Relaxed surfaces of VCoAl (Cmcm)

Miller indices refer to the conventional cell with roughly a = 2.9 Å, b = 12.4 Å, c = 3.9 Å. A slab's termination, or an adsorbate's site, needn't be the most stable one. Unless it was free, the lattice is the bulk crystal's, which may come from another functional.

A (010) slab (6 Al, 6 Co and 6 V atoms), relaxed in PBEsol:
18
Lattice="2.8875 0 0 0 3.9519 0 0 0 31.3194" pbc="T T F"
Al 0 0.988 7.183
Co 1.444 2.964 7.446
V 0 2.964 9.309
V 1.444 0.988 9.506
Co 0 0.988 11.495
Al 1.444 2.964 11.539
Al 1.444 0.988 13.525
Co 0 2.964 13.585
V 1.444 2.964 15.577
V 0 0.988 15.743
Co 1.444 0.988 17.735
Al 0 2.964 17.795
Al 0 0.988 19.781
Co 1.444 2.964 19.825
V 0 2.964 21.813
V 1.444 0.988 22.01
Co 0 0.988 23.873
Al 1.444 2.964 24.136

A (001) slab (8 Al, 8 Co and 8 V atoms), relaxed in PBEsol:
24
Lattice="2.8875 0 0 -1.4438 6.2467 0 0 0 28.3918" pbc="T T F"
Al 1.444 5.28 7.223
V 0 2.925 7.297
Co 1.444 1.088 7.36
V 1.444 3.189 9.222
Al 0 0.96 9.273
Co 0 5.168 9.271
Co 1.444 1.046 11.23
V 0 3.033 11.219
Al 1.444 5.246 11.236
Al 0 0.992 13.207
V 1.444 3.208 13.202
Co 0 5.201 13.211
Co 1.444 1.045 15.181
V 0 3.039 15.19
Al 1.444 5.254 15.185
Al 0 1.001 17.156
V 1.444 3.214 17.173
Co 0 5.201 17.162
Co 1.444 1.079 19.121
Al 1.444 5.287 19.119
V 0 3.058 19.17
Co 0 5.158 21.032
V 1.444 3.322 21.095
Al 0 0.967 21.168

A (131) slab (12 Al, 12 Co and 12 V atoms), relaxed in PBEsol:
36
Lattice="4.8944 0 0 -2.3392 7.159 0 0 0 24.8131" pbc="T T F"
Al 0.992 2.315 7.222
Al -0.582 4.567 7.175
V -2.183 6.869 7.307
V 2.641 0.017 7.412
Co 1.885 4.705 7.445
Co 3.423 2.239 7.46
Co 1.772 1.084 9.323
V 1.031 5.8 9.296
Al 4.231 1.139 9.389
Al 2.595 3.421 9.359
Co 0.156 3.492 9.364
V -1.426 5.927 9.373
V -0.694 4.654 11.331
Al 0.9 2.297 11.372
Co 3.346 2.334 11.404
V 1.746 4.801 11.436
Co -2.283 7.11 11.386
Al 0.16 7.154 11.403
Al 4.099 1.144 13.41
Co 1.647 1.188 13.427
V 2.513 3.497 13.378
Al -1.536 6.001 13.441
Co 0.912 5.964 13.409
V 0.058 3.644 13.482
Al 2.367 0 15.424
V 0.79 2.371 15.44
Co -0.792 4.806 15.449
Co 4.826 0.055 15.491
V 3.228 2.498 15.517
Al 1.663 4.877 15.454
V 3.957 1.122 17.401
Co 2.374 3.593 17.368
Co 0.836 6.059 17.353
V 1.548 1.429 17.506
Al -0.054 3.731 17.638
Al -1.628 5.983 17.591
